Relaxed structures: Fm-3m HfN(100) on R-3m AgInO2(01-12)

2 cells of HfN(100) on 1 of AgInO2(01-12), with [011] along [2-1-10]; the film is strained by +3.1% and +2.6% in the plane and −0.7% along its normal. The learned potential PET-MAD placed the film on the substrate, for up to three pairs of terminations. DFT then relaxed up to 6 Å on each side of the interface, with the rest of the substrate held and the rest of the film rigid, and the same atoms of each slab alone.

The interface (9 Ag, 12 Hf, 9 In, 12 N and 18 O atoms), relaxed in r2SCAN+rVV10:
60
Lattice="3.2755 0 0 0 6.5816 0 0 0 50.4" pbc="T T F"
O 3.275 2.051 7.045
Ag 0.001 0.081 7.737
In 1.637 3.17 7.684
O 0 4.594 8.146
O 1.638 2.88 9.815
In 0 4.196 10.318
Ag 1.64 0.893 10.402
O 1.638 5.473 10.933
O 0 3.678 12.447
Ag 0 1.691 13.042
In 1.638 4.982 13.042
O 0 6.286 13.639
O 1.638 4.493 15.163
Ag 1.638 2.506 15.76
In 0 5.797 15.76
O 1.638 0.519 16.356
O 0 5.309 17.88
In 1.638 0.031 18.477
Ag 0 3.321 18.477
O 0 1.334 19.073
O 1.638 6.123 20.598
In 0 0.846 21.194
Ag 1.638 4.136 21.194
O 1.638 2.15 21.79
O 0 0.357 23.315
In 1.638 1.661 23.911
Ag 0 4.952 23.911
O 0 2.964 24.507
O 1.638 1.102 25.965
In 0.001 2.351 26.626
Ag 1.638 5.621 26.597
O 1.639 3.581 27.438
Ag 0.001 0.36 28.621
In 1.641 3.699 29.539
O 0.004 2.33 30.011
O 0.004 5.075 29.999
Hf 0.004 2.017 32.027
Hf 0.004 5.398 32.027
N 1.642 0.417 32.109
N 1.642 3.712 32.144
N 0.004 2.069 34.264
Hf 1.642 3.711 34.349
N 0.004 5.353 34.261
Hf 1.642 0.42 34.376
Hf 0.005 2.069 36.537
Hf 0.005 5.358 36.536
N 1.642 0.423 36.617
N 1.642 3.713 36.604
Hf 1.642 0.423 38.806
N 0.005 2.068 38.806
Hf 1.642 3.714 38.806
N 0.005 5.359 38.806
Hf 0.007 2.068 41.039
Hf 0.007 5.359 41.039
N 1.647 0.423 41.067
N 1.647 3.713 41.067
Hf 1.647 0.422 43.177
Hf 1.647 3.713 43.177
N 0.012 2.068 43.353
N 0.012 5.359 43.353

The slab of R-3m AgInO2(01-12) alone (9 Ag, 9 In and 18 O atoms), relaxed in r2SCAN+rVV10:
36
Lattice="3.2755 0 0 0 6.5816 0 0 0 36" pbc="T T F"
O 3.275 2.051 6.568
In 1.637 3.17 7.206
Ag 0.001 0.081 7.26
O 0 4.594 7.669
O 1.638 2.88 9.338
In 0 4.196 9.841
Ag 1.64 0.893 9.925
O 1.638 5.473 10.456
O 0 3.678 11.969
Ag 0 1.691 12.565
In 1.638 4.982 12.565
O 0 6.286 13.161
O 1.638 4.493 14.686
Ag 1.638 2.506 15.282
In 0 5.797 15.282
O 1.638 0.519 15.878
O 0 5.309 17.403
In 1.638 0.031 17.999
Ag 0 3.321 17.999
O 0 1.334 18.595
O 1.638 6.123 20.12
In 0 0.846 20.716
Ag 1.638 4.136 20.716
O 1.638 2.15 21.312
O 0 0.357 22.837
In 1.638 1.661 23.433
Ag 0 4.952 23.433
O 0 2.964 24.029
O 1.638 1.173 25.553
Ag 1.638 5.754 26.076
In 0 2.457 26.155
O 1.638 3.77 26.669
O 0 2.055 28.332
Ag 0 6.569 28.726
In 1.637 3.476 28.793
O 3.275 4.601 29.418

The strained slab of Fm-3m HfN(100) alone (12 Hf and 12 N atoms), relaxed in r2SCAN+rVV10:
24
Lattice="3.2755 0 0 0 6.5816 0 0 0 25.6" pbc="T T F"
N 1.642 0.439 7.167
N 1.642 3.729 7.167
Hf 0.005 2.084 7.333
Hf 0.004 5.375 7.333
N 0.004 2.084 9.418
N 0.004 5.375 9.418
Hf 1.642 0.439 9.485
Hf 1.642 3.73 9.485
N 1.642 0.439 11.73
Hf 0.005 2.085 11.654
N 1.642 3.73 11.73
Hf 0.004 5.375 11.654
Hf 1.642 0.44 13.914
N 0.004 2.085 13.914
Hf 1.642 3.73 13.914
N 0.004 5.376 13.914
Hf 0.007 2.084 16.147
Hf 0.007 5.375 16.147
N 1.647 0.439 16.175
N 1.647 3.73 16.175
Hf 1.647 0.439 18.285
Hf 1.647 3.73 18.285
N 0.012 2.084 18.461
N 0.012 5.375 18.461
